Relaxed structures: R-3m Sb2Te3(0001) on F-43m InAs(111)A

4 cells of Sb2Te3(0001) on 4 of InAs(111)A, with [2-1-10] along [10-1]; the film is strained by +0.5% and +0.5% in the plane and −0.6% along its normal. The learned potential PET-MAD placed the film on the substrate, for up to three pairs of terminations. DFT then relaxed up to 6 Å on each side of the interface, with the rest of the substrate held and the rest of the film rigid, and the same atoms of each slab alone.

The strained slab of R-3m Sb2Te3(0001) alone (24 Sb and 36 Te atoms), relaxed in r2SCAN+rVV10:
60
Lattice="8.6093 0 0 -4.3047 7.4559 0 0 0 40.96" pbc="T T F"
Te 2.168 1.787 6.525
Te 6.471 1.786 6.524
Te 0.012 5.516 6.525
Te 4.318 5.516 6.524
Sb 0.013 3.031 8.205
Sb 4.32 3.033 8.205
Sb -2.14 6.763 8.207
Sb 2.166 6.761 8.206
Te 0.011 0.548 10.171
Te 4.317 0.547 10.167
Te -2.141 4.275 10.17
Te 2.164 4.274 10.17
Sb 2.163 1.789 12.126
Sb 6.468 1.789 12.126
Sb 0.011 5.516 12.126
Sb 4.316 5.516 12.126
Te 0.011 3.031 13.817
Te 4.316 3.031 13.817
Te -2.141 6.759 13.817
Te 2.163 6.759 13.817
Te 0.011 0.546 16.827
Te 4.316 0.546 16.827
Te -2.141 4.274 16.827
Te 2.163 4.274 16.827
Sb 2.163 1.789 18.518
Sb 6.468 1.789 18.518
Sb 0.011 5.516 18.518
Sb 4.316 5.516 18.518
Te 0.011 3.031 20.479
Te 4.316 3.031 20.479
Te -2.141 6.759 20.479
Te 2.163 6.759 20.479
Sb 0.011 0.546 22.441
Sb 4.316 0.546 22.441
Sb -2.141 4.274 22.441
Sb 2.163 4.274 22.441
Te 2.163 1.789 24.132
Te 6.468 1.789 24.132
Te 0.011 5.516 24.132
Te 4.316 5.516 24.132
Te 0.011 3.031 27.142
Te 4.316 3.031 27.142
Te -2.141 6.759 27.142
Te 2.163 6.759 27.142
Sb 0.011 0.546 28.833
Sb 4.316 0.546 28.833
Sb -2.141 4.274 28.833
Sb 2.163 4.274 28.833
Te 2.162 1.791 30.791
Te 6.467 1.791 30.791
Te 0.01 5.519 30.791
Te 4.315 5.519 30.791
Sb 0.01 3.036 32.754
Sb 4.315 3.036 32.754
Sb -2.142 6.764 32.754
Sb 2.162 6.764 32.754
Te 0.013 0.55 34.436
Te 4.318 0.55 34.436
Te -2.139 4.278 34.436
Te 2.166 4.278 34.436

The interface (28 As, 28 In, 24 Sb and 36 Te atoms), relaxed in r2SCAN+rVV10:
116
Lattice="8.6093 0 0 -4.3047 7.4559 0 0 0 67.2" pbc="T T F"
As 4.307 2.415 7.047
As -2.089 6.244 7.046
As 2.097 6.245 7.046
In 2.574 3.971 8.223
In 6.053 3.959 8.215
In 4.309 6.977 8.214
In 0.003 7.455 8.212
As 0 0.017 10.806
As -2.137 3.715 10.811
As 2.136 3.714 10.812
As 0 7.451 10.841
In 2.167 1.229 11.695
In 6.443 1.23 11.695
In -0.002 4.984 11.696
In 4.304 4.97 11.705
As 2.152 1.243 14.331
As 6.457 1.243 14.331
As 0 4.971 14.331
As 4.305 4.971 14.331
In 0 2.485 15.209
In 4.305 2.485 15.209
In -2.152 6.213 15.209
In 2.152 6.213 15.209
As 0 2.485 17.845
As 4.305 2.485 17.845
As -2.152 6.213 17.845
As 2.152 6.213 17.845
In 0 0 18.724
In 4.305 0 18.724
In -2.152 3.728 18.724
In 2.152 3.728 18.724
As 0 0 21.36
As 4.305 0 21.36
As -2.152 3.728 21.36
As 2.152 3.728 21.36
In 2.152 1.243 22.239
In 6.457 1.243 22.239
In 0 4.971 22.239
In 4.305 4.971 22.239
As 2.152 1.243 24.875
As 6.457 1.243 24.875
As 0 4.971 24.875
As 4.305 4.971 24.875
In -2.152 6.202 25.651
In -0.008 2.497 25.768
In 4.314 2.497 25.769
In 2.154 6.22 25.836
As -2.144 6.073 28.24
As -0.153 2.698 28.411
As 4.437 2.686 28.415
As 2.159 6.335 28.563
In 0.171 0.173 28.961
In 4.146 0.165 28.96
In 2.144 3.741 29.142
In -2.173 3.895 29.959
Te 2.172 0.505 31.26
As 2.129 2.983 31.875
Te 6.464 1.623 32.105
Te -0.04 5.405 32.281
Te 4.401 5.399 32.284
Sb 0.052 2.954 33.747
Sb 4.212 2.962 33.746
Sb 2.159 6.703 34.013
Sb -2.132 6.552 34.056
Te -2.157 4.118 35.802
Te -0.013 0.39 35.925
Te 2.147 4.087 35.873
Te 4.333 0.382 35.96
Sb 2.166 1.628 37.863
Sb 6.471 1.628 37.863
Sb 0.014 5.356 37.863
Sb 4.319 5.356 37.863
Te 0.014 2.871 39.554
Te 4.319 2.871 39.554
Te -2.138 6.599 39.554
Te 2.166 6.599 39.554
Te 0.014 0.385 42.564
Te 4.319 0.385 42.564
Te -2.138 4.113 42.564
Te 2.166 4.113 42.564
Sb 2.166 1.628 44.255
Sb 6.471 1.628 44.255
Sb 0.014 5.356 44.255
Sb 4.319 5.356 44.255
Te 0.014 2.871 46.216
Te 4.319 2.871 46.216
Te -2.138 6.599 46.216
Te 2.166 6.599 46.216
Sb 0.014 0.385 48.178
Sb 4.319 0.385 48.178
Sb -2.138 4.113 48.178
Sb 2.166 4.113 48.178
Te 2.166 1.628 49.869
Te 6.471 1.628 49.869
Te 0.014 5.356 49.869
Te 4.319 5.356 49.869
Te 0.014 2.871 52.879
Te 4.319 2.871 52.879
Te -2.138 6.599 52.879
Te 2.166 6.599 52.879
Sb 0.014 0.385 54.57
Sb 4.319 0.385 54.57
Sb -2.138 4.113 54.57
Sb 2.166 4.113 54.57
Te 2.166 1.631 56.528
Te 6.47 1.631 56.528
Te 0.013 5.359 56.528
Te 4.318 5.359 56.528
Sb 0.013 2.876 58.492
Sb 4.318 2.876 58.492
Sb -2.139 6.603 58.492
Sb 2.166 6.603 58.492
Te 0.016 0.389 60.173
Te 4.321 0.389 60.173
Te -2.136 4.117 60.173
Te 2.169 4.117 60.173
